Relaxed structures from a DFT study of an O vacancy holding one H in amorphous In-Ga-Zn oxide (In:Ga:Zn = 3:2:1)

They can include metastable forms and reference structures, such as a clean host or a free molecule. Learned potentials proposed many of the starting structures, and made any amorphous part.

A periodic cell (Ga24HIn36O101Zn12, charge +1), relaxed in r2SCAN:
174
Lattice="13.0886 0 0 0 13.0886 0 0 0 13.0886" pbc="T T T"
O 2.879 0.662 0.105
H 11.292 3.151 0.091
O 5.213 2.973 0.158
Ga 7.611 8.267 0.333
O 3.001 10.789 0.304
O 3.681 5.351 0.387
O 10.521 0.253 0.561
In 12.518 7.34 0.555
O 3.239 8.107 0.611
O 0.112 1.262 0.771
O 10.843 8.656 0.999
In 7.165 11.533 1.034
O 8.192 4.79 1.219
O 11.593 5.451 1.157
O 5.506 10.303 1.17
Zn 4.673 6.837 1.31
O 0.529 9.116 1.318
Ga 1.824 1.511 1.355
O 5.681 0.099 1.464
Ga 8.301 2.897 1.491
In 3.735 12.265 1.579
Zn 11.674 1.982 1.728
In 4.19 3.822 1.755
In 0.667 4.729 1.767
O 2.123 3.256 1.894
O 7.809 7.624 2.096
O 9.976 2.733 2.168
O 5.503 5.409 2.341
Zn 2.193 8.269 2.265
Ga 7.25 5.848 2.493
O 0.878 6.648 2.54
Zn 9.946 13.083 2.527
O 8.526 11.774 2.552
O 2.577 0.561 2.739
In 9.764 8.217 2.77
In 10.551 4.569 2.879
O 7.4 2.572 3.045
O 12.477 3.604 3.04
Zn 5.077 9.626 2.975
In 12.844 10.028 2.98
O 11.644 0.558 3.126
Zn 5.952 1.292 3.053
O 4.103 7.946 3.183
O 3.892 11.137 3.37
O 4.575 2.671 3.563
O 10.288 6.42 3.652
O 11.01 9.633 3.751
O 0.669 11.675 3.822
O 1.354 9.004 3.936
Ga 12.958 0.155 4.241
O 6.502 10.373 4.204
O 7.311 5.477 4.289
Ga 7.8 11.991 4.263
O 6.192 12.959 4.319
O 9.013 0.538 4.44
In 3.039 1.504 4.577
In 0.763 6.948 4.592
Ga 8.434 2.335 4.74
Ga 0.105 3.36 4.695
O 0.882 1.648 4.818
O 9.586 3.853 4.787
In 5.752 4.087 4.825
O 3.974 5.274 4.824
Ga 3.966 7.161 4.848
O 8.808 8.319 4.802
In 2.343 10.726 4.816
O 1.136 4.844 4.987
Ga 5.021 11.667 5.027
In 8.975 6.134 5.344
In 6.915 8.818 5.493
O 3.36 12.706 5.482
O 6.759 2.416 5.595
In 10.262 9.578 5.701
O 8.807 11.284 5.725
O 5.473 7.398 5.826
O 4.18 10.13 5.819
O 2.425 7.321 5.875
Ga 2.706 4.636 5.996
O 12.213 13.05 5.977
O 12.706 7.615 6.15
In 10.115 0.033 6.221
O 12.188 3.16 6.202
O 2.951 2.82 6.256
Zn 5.955 1.019 6.633
O 9.42 2.09 6.624
Ga 10.465 3.664 6.625
O 10.453 5.525 6.633
O 1.179 10.499 6.603
O 5.986 12.133 6.796
O 11.261 10.822 6.948
O 5.764 4.551 7.005
O 7.817 6.855 7.037
In 0.129 1.603 7.173
Ga 6.076 6.337 7.242
Ga 12.917 11.627 7.194
In 1.271 8.551 7.288
Ga 11.51 6.845 7.36
Zn 3.036 12.55 7.413
O 10.277 8.265 7.454
O 6.833 9.495 7.458
Zn 5.026 10.294 7.549
In 7.801 11.414 7.728
O 4.219 0.989 7.848
O 2.52 5.076 7.774
O 1.153 12.924 7.794
O 9.223 12.932 8.126
O 11.688 1.093 8.481
O 6.663 1.663 8.466
Ga 6.148 3.511 8.532
In 3.034 2.603 8.555
O 0.94 2.889 8.636
Zn 0.693 4.783 8.583
In 8.293 8.219 8.592
In 8.754 1.952 8.675
O 10.396 3.609 8.691
O 12.297 5.924 8.711
O 5.401 6.938 8.817
O 2.753 8.504 8.803
O 12.892 8.579 8.812
O 3.899 11.291 8.785
In 11.154 9.702 8.908
O 9.099 10.211 9
O 7.824 3.931 9.133
In 3.347 6.465 9.07
O 12.36 11.481 9.124
In 5.298 0.019 9.36
O 4.616 3.679 9.531
O 6.779 11.74 9.549
Ga 9.341 4.817 9.64
O 9.389 6.655 9.651
In 10.702 12.699 9.706
Ga 3.168 9.973 9.918
O 2.444 0.892 10.018
In 0.908 12.616 9.966
In 11.693 2.415 10.053
O 1.546 5.852 10.247
In 12.961 7.162 10.322
O 9.761 1.4 10.5
O 7.441 8.672 10.507
O 1.736 10.837 10.715
In 5.821 7.446 10.916
In 7.945 10.743 10.924
O 4.027 6.351 11.039
O 10.796 8.955 10.972
O 12.436 0.485 11.1
O 12.448 3.949 11.085
O 4.939 0.955 11.153
O 4.377 9.298 11.154
Ga 9.954 7.343 11.275
O 9.851 11.682 11.346
Zn 1.199 4.18 11.448
O 9.561 4.579 11.538
Ga 3.194 1.443 11.58
O 2.807 3.245 11.574
O 6.529 5.404 11.582
In 4.668 4.348 11.692
O 11.536 6.492 11.803
O 0.803 8.127 11.984
Zn 9.163 0.575 12.248
In 2.432 6.697 12.334
O 7.406 12.507 12.31
Ga 11.31 4.621 12.46
Ga 8.087 5.233 12.47
O 8.698 7.025 12.573
In 1.166 10.147 12.634
In 10.604 10.228 12.683
In 6.164 1.174 12.776
Ga 12.199 0.02 12.888
O 8.03 2.041 13.029
O 0.816 5.512 12.96
Ga 4.355 9.486 13.009
O 12.47 11.268 12.961
O 5.843 7.927 13.059
O 8.34 9.938 13.07

A periodic cell (Ga24HIn36O101Zn12, charge +1), relaxed in HSE06:
174
Lattice="13.0886 0 0 0 13.0886 0 0 0 13.0886" pbc="T T T"
H 11.274 3.174 0.047
O 2.855 0.668 0.104
O 5.197 2.966 0.13
Ga 7.611 8.264 0.328
O 2.974 10.787 0.335
O 3.692 5.353 0.36
In 12.505 7.353 0.525
O 10.507 0.227 0.582
O 3.235 8.106 0.607
O 0.092 1.234 0.819
O 10.818 8.641 0.978
In 7.145 11.526 1.025
O 8.158 4.782 1.187
O 11.631 5.472 1.167
O 5.501 10.293 1.165
Zn 4.681 6.838 1.286
O 0.503 9.093 1.331
O 5.655 0.092 1.447
Ga 1.816 1.523 1.353
Ga 8.325 2.902 1.465
In 3.711 12.279 1.581
In 4.196 3.827 1.727
Zn 11.696 1.959 1.82
In 0.676 4.75 1.769
O 2.123 3.273 1.853
O 10.01 2.788 2.115
O 7.822 7.607 2.082
O 5.499 5.413 2.324
Zn 2.195 8.247 2.275
Ga 7.248 5.834 2.485
O 8.493 11.763 2.549
Zn 9.94 13.041 2.524
O 0.944 6.617 2.603
O 2.576 0.585 2.738
In 9.765 8.202 2.759
In 10.585 4.574 2.89
Zn 5.952 1.295 3.041
O 7.435 2.534 3.009
Zn 5.063 9.646 2.979
In 12.858 10.005 3.009
O 12.503 3.618 3.063
O 11.614 0.54 3.194
O 4.109 7.956 3.19
O 3.879 11.156 3.37
O 4.576 2.687 3.539
O 10.236 6.403 3.638
O 11.02 9.594 3.745
O 0.649 11.667 3.85
O 1.366 9.012 3.944
O 6.498 10.374 4.211
Ga 12.953 0.149 4.284
O 7.311 5.442 4.277
Ga 7.785 11.985 4.263
O 6.184 12.955 4.304
O 8.994 0.537 4.441
In 3.047 1.51 4.574
In 0.816 6.933 4.629
Ga 8.418 2.338 4.711
Ga 0.121 3.355 4.723
O 0.892 1.641 4.838
O 9.592 3.829 4.776
In 5.733 4.088 4.84
O 3.99 5.297 4.849
O 8.806 8.318 4.801
In 2.346 10.729 4.82
Ga 3.985 7.18 4.855
O 1.151 4.827 5.047
Ga 5.013 11.683 5.024
In 8.954 6.131 5.341
In 6.926 8.835 5.491
O 3.365 12.724 5.486
O 6.745 2.414 5.564
In 10.261 9.572 5.689
O 8.826 11.288 5.715
O 5.502 7.41 5.817
O 4.178 10.16 5.821
O 2.453 7.376 5.882
Ga 2.741 4.625 6.019
O 12.188 13.054 6.016
In 10.094 0.057 6.196
O 3.06 2.826 6.242
O 12.17 3.124 6.198
O 12.739 7.588 6.161
Zn 5.961 1.02 6.64
O 9.409 2.091 6.634
Ga 10.456 3.656 6.611
O 10.449 5.516 6.603
O 1.197 10.511 6.612
O 6.02 12.133 6.784
O 11.307 10.756 6.932
O 5.795 4.561 7.012
O 7.825 6.848 7.047
In 0.101 1.601 7.218
Ga 6.08 6.35 7.245
Ga 12.917 11.622 7.205
Ga 11.51 6.828 7.341
In 1.265 8.57 7.295
O 10.287 8.251 7.438
O 6.857 9.504 7.444
Zn 3.025 12.54 7.422
Zn 5.048 10.319 7.543
In 7.825 11.414 7.722
O 2.539 5.145 7.763
O 1.139 12.923 7.809
O 4.229 0.957 7.876
O 9.252 12.928 8.11
O 6.671 1.663 8.457
O 1.017 2.916 8.547
Ga 6.154 3.511 8.532
O 11.714 1.116 8.561
In 3.062 2.566 8.559
Zn 0.723 4.801 8.565
In 8.302 8.223 8.582
In 8.752 1.951 8.671
O 10.378 3.607 8.697
O 12.314 5.937 8.696
O 5.391 6.951 8.81
O 2.732 8.528 8.816
O 12.901 8.594 8.826
O 3.915 11.289 8.798
In 11.158 9.691 8.888
O 9.111 10.201 8.984
In 3.341 6.511 9.069
O 12.337 11.489 9.123
O 7.819 3.913 9.156
In 5.317 0.006 9.371
O 4.623 3.644 9.526
O 6.811 11.752 9.537
Ga 9.326 4.819 9.635
O 9.379 6.654 9.642
In 10.695 12.696 9.712
Ga 3.154 9.994 9.931
O 2.403 0.903 10.036
In 0.878 12.626 9.981
In 11.617 2.417 10.126
O 1.547 5.871 10.249
In 12.97 7.165 10.311
O 9.732 1.383 10.5
O 7.417 8.683 10.473
O 1.726 10.859 10.736
In 5.816 7.451 10.911
In 7.943 10.732 10.914
O 4.02 6.365 11.026
O 10.778 8.952 10.96
O 12.413 0.47 11.136
O 12.457 3.951 11.067
O 4.924 0.916 11.161
O 4.356 9.314 11.167
Ga 9.952 7.336 11.261
O 9.837 11.67 11.339
Zn 1.207 4.199 11.445
O 9.557 4.602 11.529
Ga 3.188 1.443 11.58
O 2.812 3.246 11.563
O 6.514 5.409 11.564
In 4.658 4.355 11.676
O 11.54 6.498 11.789
O 0.795 8.135 11.983
Zn 9.143 0.543 12.26
In 2.436 6.709 12.328
O 7.384 12.489 12.312
Ga 11.323 4.639 12.449
Ga 8.072 5.243 12.449
O 8.683 7.031 12.544
In 1.15 10.145 12.648
In 10.594 10.212 12.665
In 6.15 1.168 12.774
Ga 12.183 0.004 12.917
O 8.015 2.011 13.033
O 0.83 5.533 12.967
O 5.849 7.928 13.043
Ga 4.335 9.495 13.015
O 12.45 11.248 12.97
O 8.329 9.935 13.057

A periodic cell (Ga24HIn36O101Zn12, charge +1), relaxed in r2SCAN:
174
Lattice="13.0886 0 0 0 13.0886 0 0 0 13.0886" pbc="T T T"
O 2.798 0.598 0.052
O 5.215 2.844 0.112
O 8.331 9.874 0.071
O 3.019 10.773 0.167
O 3.74 5.295 0.373
Ga 7.602 8.205 0.373
In 12.584 7.358 0.545
O 3.237 8.087 0.634
O 0.057 1.179 0.889
O 11.592 5.364 1.008
O 10.835 8.462 0.989
In 7.15 11.448 1.15
O 8.106 4.724 1.235
O 0.464 9.25 1.168
O 5.426 10.288 1.186
Ga 1.805 1.455 1.361
O 10.191 2.944 1.422
Zn 4.631 6.798 1.395
O 5.709 0.081 1.47
Ga 8.351 2.835 1.458
In 3.77 12.211 1.471
O 11.125 11.314 1.619
In 4.23 3.735 1.727
In 0.698 4.728 1.742
O 2.143 3.236 1.786
Zn 11.725 1.921 1.95
O 7.786 7.568 2.129
Zn 2.088 8.412 2.18
O 5.475 5.343 2.442
O 0.742 6.711 2.409
Ga 7.231 5.816 2.521
O 2.762 0.561 2.641
In 10.506 4.54 2.75
In 12.587 10.229 2.729
Zn 10.098 12.478 2.705
In 9.779 8.173 2.786
O 8.35 11.793 2.768
O 7.678 2.21 3
O 12.429 3.645 2.954
Zn 4.948 9.536 2.953
Zn 5.98 1.238 3.081
O 4.018 7.856 3.174
O 3.719 11.071 3.292
O 11.289 0.685 3.359
O 4.612 2.656 3.589
O 10.232 6.336 3.603
O 0.567 11.761 3.659
O 1.185 9.09 3.784
O 11.082 9.404 3.881
Ga 12.868 0.218 4.121
O 0.834 1.734 4.21
O 6.269 10.386 4.165
O 7.405 5.317 4.277
In 2.954 1.508 4.49
In 0.701 7.087 4.489
Ga 7.683 12.013 4.489
O 6.042 12.98 4.501
Ga 0.114 3.398 4.599
O 9.774 3.632 4.613
In 2.128 10.756 4.745
Ga 8.514 2.224 4.812
In 5.746 4.113 4.847
O 1.102 4.943 4.804
O 8.766 8.276 4.797
Ga 4.788 11.63 4.837
O 8.913 0.349 4.938
O 3.937 5.223 4.941
Ga 3.96 7.13 4.875
In 8.951 6.197 5.331
O 3.226 12.736 5.436
O 6.794 2.442 5.527
In 6.958 9.006 5.533
O 5.545 7.426 5.738
In 10.211 9.639 5.722
O 2.384 7.395 5.798
O 4.008 10.227 5.832
O 8.409 10.87 5.811
O 12.451 0.128 5.935
Ga 2.544 4.576 5.952
O 2.336 2.713 6.187
O 12.326 3.21 6.192
O 12.741 7.593 6.172
In 10.355 0.234 6.501
O 10.476 5.55 6.543
O 0.997 10.486 6.528
Zn 5.988 1.053 6.572
Ga 10.573 3.704 6.559
O 9.435 2.245 6.702
O 11.081 11.182 6.788
O 5.813 4.594 6.99
In 0.359 1.68 7.148
O 7.864 6.824 7.098
O 5.973 12.264 7.096
Ga 6.091 6.401 7.204
Ga 12.865 11.714 7.16
Ga 11.498 6.883 7.337
In 1.262 8.574 7.27
Zn 3.057 12.638 7.395
O 10.318 8.357 7.463
Zn 5.005 10.379 7.481
O 6.733 9.468 7.566
O 2.497 4.996 7.743
O 4.146 1.165 7.836
In 7.799 11.43 7.847
O 1.168 12.91 7.847
O 11.65 1.129 8.237
O 9.185 12.999 8.256
O 6.67 1.754 8.443
Ga 6.186 3.584 8.52
Zn 0.691 4.841 8.532
In 8.273 8.226 8.606
In 8.753 2.044 8.726
O 10.52 3.745 8.695
O 12.302 5.98 8.699
O 0.823 2.929 8.842
O 5.4 6.912 8.806
O 2.726 8.416 8.786
O 12.871 8.666 8.813
O 3.874 11.304 8.758
In 2.998 2.62 8.909
In 3.373 6.378 9.047
In 11.12 9.741 9.019
O 9.073 10.189 9.077
O 12.26 11.52 9.077
In 5.332 0.02 9.234
O 7.877 4.005 9.158
O 4.666 3.813 9.526
Ga 9.407 4.891 9.637
O 9.453 6.727 9.692
O 6.782 11.732 9.678
Ga 3.226 9.915 9.847
In 10.742 12.845 9.756
In 11.881 2.52 9.85
O 2.5 0.805 10.046
In 0.934 12.534 9.978
O 1.53 5.768 10.217
In 13.062 7.226 10.27
O 9.904 1.594 10.474
O 7.473 8.575 10.57
O 1.751 10.734 10.572
O 12.548 0.658 10.872
In 5.813 7.393 10.924
O 4.025 6.299 11.024
In 7.839 10.621 11.023
O 5.015 0.946 11.094
O 10.73 9.128 11.107
O 4.409 9.229 11.112
O 2.824 3.183 11.342
Ga 9.936 7.493 11.326
O 9.76 11.733 11.411
O 12.397 3.672 11.488
Zn 1.185 4.154 11.484
Ga 3.275 1.37 11.598
O 9.598 4.548 11.567
O 6.553 5.37 11.592
In 4.707 4.302 11.692
O 11.57 6.608 11.699
O 0.888 8.116 11.941
H 9.151 12.344 11.896
Ga 11.302 4.849 12.347
In 2.479 6.69 12.335
O 12.546 11.475 12.373
O 7.408 12.337 12.403
Zn 9.894 1.444 12.469
Ga 8.102 5.208 12.489
In 1.145 10.217 12.508
O 8.721 6.981 12.608
Ga 12.085 0.207 12.703
In 6.294 1.048 12.706
O 8.108 2.049 12.934
O 0.868 5.514 12.935
In 10.725 10.31 12.927
Ga 4.352 9.44 12.973
O 5.828 7.881 13.082

A periodic cell (Ga24HIn36O101Zn12, charge +1), relaxed in HSE06:
174
Lattice="13.0886 0 0 0 13.0886 0 0 0 13.0886" pbc="T T T"
O 2.803 0.596 0.085
O 5.196 2.836 0.092
O 8.311 9.875 0.06
O 2.996 10.763 0.195
O 3.749 5.289 0.359
Ga 7.595 8.207 0.372
In 12.582 7.35 0.548
O 3.232 8.079 0.63
O 0.062 1.187 0.877
O 11.609 5.364 1.006
O 10.822 8.433 0.977
In 7.137 11.452 1.137
O 8.087 4.722 1.22
O 0.442 9.241 1.172
O 5.42 10.293 1.179
Ga 1.801 1.46 1.38
O 10.197 2.964 1.449
Zn 4.636 6.798 1.387
O 5.696 0.079 1.459
Ga 8.365 2.849 1.459
In 3.761 12.212 1.475
O 11.1 11.241 1.643
In 4.245 3.737 1.715
O 2.158 3.245 1.775
In 0.717 4.736 1.751
Zn 11.733 1.924 1.956
O 7.795 7.564 2.121
Zn 2.078 8.409 2.171
O 5.487 5.341 2.422
O 0.741 6.71 2.417
Ga 7.242 5.812 2.524
O 2.764 0.558 2.643
In 12.584 10.21 2.75
Zn 10.091 12.464 2.67
In 10.544 4.537 2.767
In 9.784 8.157 2.781
O 8.324 11.814 2.753
O 7.685 2.21 2.991
O 12.457 3.664 2.965
Zn 4.947 9.551 2.956
Zn 5.985 1.238 3.081
O 4.036 7.859 3.173
O 11.294 0.656 3.333
O 3.711 11.082 3.296
O 4.615 2.667 3.582
O 10.159 6.313 3.587
O 0.543 11.742 3.691
O 1.191 9.095 3.78
O 11.092 9.351 3.892
Ga 12.864 0.217 4.123
O 0.833 1.727 4.14
O 6.261 10.391 4.178
O 7.4 5.316 4.283
In 2.946 1.514 4.474
In 0.738 7.096 4.494
Ga 7.683 12.015 4.483
O 6.045 12.979 4.507
Ga 0.171 3.393 4.603
O 9.795 3.604 4.604
Ga 8.517 2.217 4.793
O 1.127 4.961 4.787
O 8.758 8.284 4.805
In 2.125 10.753 4.751
Ga 4.775 11.648 4.828
O 8.91 0.352 4.941
In 5.752 4.113 4.86
Ga 3.981 7.142 4.875
O 3.966 5.237 4.963
In 8.927 6.219 5.342
O 3.232 12.766 5.439
O 6.804 2.449 5.517
In 6.961 9.024 5.537
O 5.559 7.444 5.748
In 10.206 9.646 5.716
O 2.406 7.444 5.78
O 4 10.268 5.84
O 8.407 10.875 5.806
O 12.463 0.174 5.938
Ga 2.556 4.589 5.948
O 2.294 2.735 6.115
O 12.348 3.221 6.181
O 12.778 7.562 6.181
In 10.357 0.238 6.487
Ga 10.583 3.701 6.5
O 10.466 5.548 6.52
O 0.99 10.485 6.528
Zn 6.028 1.057 6.582
O 9.457 2.244 6.701
O 11.088 11.225 6.695
O 5.839 4.601 7.001
O 7.864 6.833 7.118
Ga 12.857 11.724 7.139
O 5.991 12.285 7.13
In 0.352 1.692 7.172
Ga 6.09 6.411 7.213
Ga 11.504 6.871 7.319
In 1.256 8.58 7.274
O 10.35 8.365 7.449
Zn 3.056 12.655 7.404
Zn 5.012 10.401 7.482
O 6.745 9.484 7.558
O 2.482 5.073 7.713
In 7.814 11.429 7.85
O 4.125 1.172 7.9
O 1.156 12.91 7.855
O 9.195 13 8.237
O 11.658 1.139 8.251
O 6.684 1.763 8.44
Ga 6.189 3.587 8.532
Zn 0.703 4.842 8.521
In 8.274 8.233 8.611
In 8.767 2.057 8.708
O 10.52 3.748 8.709
O 12.31 5.988 8.688
O 0.854 2.929 8.844
O 5.379 6.912 8.806
O 2.714 8.431 8.785
O 12.884 8.663 8.839
O 3.881 11.304 8.773
In 2.998 2.577 9.023
In 3.358 6.404 9.045
In 11.129 9.71 9.048
O 12.223 11.508 9.043
O 9.092 10.174 9.061
In 5.356 0.014 9.236
O 7.88 3.997 9.171
O 4.672 3.792 9.542
Ga 9.407 4.891 9.641
O 9.446 6.73 9.697
O 6.81 11.736 9.681
In 10.729 12.842 9.743
In 11.861 2.514 9.858
Ga 3.211 9.926 9.854
In 0.907 12.515 9.968
O 2.461 0.776 10.108
O 1.528 5.764 10.219
In 13.068 7.209 10.272
O 9.892 1.582 10.456
O 7.435 8.591 10.543
O 1.735 10.735 10.587
O 12.523 0.626 10.862
In 5.797 7.398 10.924
O 4.01 6.305 11.017
In 7.839 10.614 11.023
O 5.013 0.908 11.104
O 10.719 9.116 11.118
O 4.384 9.234 11.123
O 2.828 3.156 11.335
Ga 9.946 7.474 11.332
O 9.755 11.718 11.404
O 12.391 3.665 11.481
Zn 1.185 4.149 11.486
Ga 3.284 1.339 11.63
O 9.596 4.567 11.575
O 6.54 5.38 11.591
In 4.704 4.308 11.688
O 11.579 6.598 11.696
H 9.139 12.315 11.89
O 0.881 8.101 11.951
In 2.48 6.686 12.338
Ga 11.306 4.843 12.35
O 12.539 11.459 12.403
O 7.419 12.344 12.408
Zn 9.867 1.418 12.452
Ga 8.089 5.218 12.484
In 1.135 10.206 12.518
O 8.7 6.99 12.588
Ga 12.086 0.199 12.701
In 6.295 1.047 12.708
O 0.886 5.502 12.944
In 10.726 10.292 12.932
O 8.1 2.042 12.953
Ga 4.336 9.442 12.978
O 5.825 7.888 13.075
